Relaxed structures: Im-3m Nb(110) on P-3m1 Nd2O3(0001)

8 cells of Nb(110) on 5 of Nd2O3(0001), with [001] along [1-100]; the film is strained by +3.1% and +1.0% in the plane and −3.1% along its normal. The learned potential PET-MAD placed the film on the substrate, for up to three pairs of terminations. DFT then relaxed up to 6 Å on each side of the interface, with the rest of the substrate held and the rest of the film rigid, and the same atoms of each slab alone.

The interface (Nb40Nd40O60), relaxed in r2SCAN+rVV10:
140
Lattice="0 6.6531 0 -9.6029 -3.3266 0 0 0 48" pbc="T T F"
O -5.762 -1.111 7.072
O -7.683 2.216 7.072
O -3.842 2.216 7.072
O 0 2.216 7.072
O -1.921 5.543 7.072
Nd -7.684 -2.221 7.754
Nd -5.763 1.106 7.754
Nd -1.922 1.106 7.754
Nd -3.843 4.432 7.754
Nd -0.001 4.432 7.754
O -9.6 -3.32 9.323
O -7.679 0.006 9.323
O -3.838 0.006 9.323
O -5.758 3.333 9.323
O -1.917 3.333 9.323
Nd -5.764 -1.11 10.856
Nd -7.685 2.217 10.856
Nd -3.843 2.217 10.856
Nd -0.002 2.217 10.856
Nd -1.923 5.543 10.856
O -7.681 -2.217 11.551
O -9.601 1.11 11.551
O -5.76 1.11 11.551
O -1.919 1.11 11.551
O -3.839 4.436 11.551
O -5.762 -1.109 13.361
O -7.682 2.218 13.361
O -3.841 2.218 13.361
O 0 2.218 13.361
O -1.921 5.544 13.361
Nd -7.682 -2.218 14.004
Nd -5.762 1.109 14.004
Nd -1.921 1.109 14.004
Nd -3.841 4.435 14.004
Nd 0 4.435 14.004
O -7.682 0 15.481
O -3.841 0 15.481
O 0 0 15.481
O -5.762 3.327 15.481
O -1.921 3.327 15.481
Nd -5.762 -1.109 16.959
Nd -7.682 2.218 16.959
Nd -3.841 2.218 16.959
Nd 0 2.218 16.959
Nd -1.921 5.544 16.959
O -7.682 -2.218 17.601
O -5.762 1.109 17.601
O -1.921 1.109 17.601
O -3.841 4.435 17.601
O 0 4.435 17.601
O -5.762 -1.109 19.345
O -7.682 2.218 19.345
O -3.841 2.218 19.345
O 0 2.218 19.345
O -1.921 5.544 19.345
Nd -7.682 -2.218 19.987
Nd -5.762 1.109 19.987
Nd -1.921 1.109 19.987
Nd -3.841 4.435 19.987
Nd 0 4.435 19.987
O -7.682 0 21.465
O -3.841 0 21.465
O 0 0 21.465
O -5.762 3.327 21.465
O -1.921 3.327 21.465
Nd -5.762 -1.109 22.942
Nd -7.682 2.218 22.942
Nd -3.841 2.218 22.942
Nd 0 2.218 22.942
Nd -1.921 5.544 22.942
O -7.682 -2.218 23.585
O -5.762 1.109 23.585
O -1.921 1.109 23.585
O -3.841 4.435 23.585
O 0 4.435 23.585
O -9.58 -1.122 25.307
O -7.682 2.248 25.318
O -3.855 2.221 25.327
O -1.947 5.554 25.326
O -5.744 -1.14 25.381
Nd -7.685 -2.211 25.991
Nd -5.788 1.107 25.98
Nd -1.923 1.133 25.96
Nd -3.803 4.405 26.013
Nd -0.009 4.435 25.951
O -7.742 0.121 27.443
O -1.796 3.317 27.38
O -0.086 0.007 27.472
O -3.816 0.064 27.553
O -5.773 3.132 27.553
Nd -0.022 2.267 28.825
Nd -7.74 2.23 28.895
Nd -1.891 5.665 28.914
Nd -5.682 -1.207 28.952
Nd -3.996 2.104 28.996
O -7.727 -2.163 29.364
O -3.639 4.309 29.38
O -1.844 1.259 30.045
O -0.065 4.42 30.077
O -6.152 0.991 30.197
Nb -7.868 -2.272 31.464
Nb -3.515 4.432 31.503
Nb -8.041 1.023 31.688
Nb -0.819 2.764 31.676
Nb -0.671 5.995 31.67
Nb -5.605 -0.487 31.826
Nb -3.081 0.956 31.784
Nb -5.648 2.575 31.766
Nb -8.025 -0.622 33.903
Nb -0.776 1.066 33.917
Nb -8.016 2.719 33.923
Nb -3.195 2.715 33.902
Nb -0.807 4.38 33.909
Nb -3.194 -0.644 33.957
Nb -5.604 1.053 33.967
Nb -5.61 4.353 33.979
Nb -8.007 -2.281 36.17
Nb -5.607 -0.618 36.17
Nb -8.007 1.045 36.17
Nb -3.206 1.045 36.17
Nb -5.607 2.708 36.17
Nb -0.805 2.708 36.17
Nb -3.206 4.372 36.17
Nb -0.805 6.035 36.17
Nb -8.008 -0.621 38.457
Nb -3.206 -0.621 38.457
Nb -5.607 1.042 38.457
Nb -0.805 1.042 38.457
Nb -8.008 2.706 38.457
Nb -3.206 2.706 38.457
Nb -5.607 4.369 38.457
Nb -0.805 4.369 38.457
Nb -8.005 -2.29 40.619
Nb -5.605 -0.626 40.619
Nb -8.005 1.037 40.619
Nb -3.204 1.037 40.619
Nb -5.605 2.7 40.619
Nb -0.803 2.7 40.619
Nb -3.204 4.363 40.619
Nb -0.803 6.027 40.619

The strained slab of Im-3m Nb(110) alone (Nb40), relaxed in r2SCAN+rVV10:
40
Lattice="0 6.6531 0 -9.6029 -3.3266 0 0 0 22.4" pbc="T T F"
Nb -8.051 -2.219 6.798
Nb -5.646 -0.556 6.798
Nb -8.052 1.108 6.798
Nb -3.25 1.108 6.798
Nb -5.647 2.772 6.798
Nb -0.845 2.771 6.798
Nb -3.248 4.435 6.798
Nb -0.846 6.097 6.798
Nb -8.049 -0.55 8.941
Nb -3.247 -0.55 8.941
Nb -5.648 1.113 8.941
Nb -0.846 1.113 8.941
Nb -8.049 2.776 8.941
Nb -3.247 2.776 8.941
Nb -5.647 4.44 8.941
Nb -0.846 4.439 8.941
Nb -8.049 -2.207 11.201
Nb -5.648 -0.544 11.201
Nb -8.049 1.119 11.201
Nb -3.248 1.119 11.201
Nb -5.648 2.783 11.201
Nb -0.847 2.783 11.201
Nb -3.248 4.446 11.201
Nb -0.847 6.109 11.201
Nb -8.049 -0.547 13.488
Nb -3.248 -0.547 13.488
Nb -5.648 1.116 13.488
Nb -0.847 1.116 13.488
Nb -8.049 2.78 13.488
Nb -3.248 2.78 13.488
Nb -5.648 4.443 13.488
Nb -0.847 4.443 13.488
Nb -8.047 -2.216 15.65
Nb -5.646 -0.552 15.65
Nb -8.047 1.111 15.65
Nb -3.246 1.111 15.65
Nb -5.646 2.774 15.65
Nb -0.845 2.774 15.65
Nb -3.246 4.437 15.65
Nb -0.845 6.101 15.65
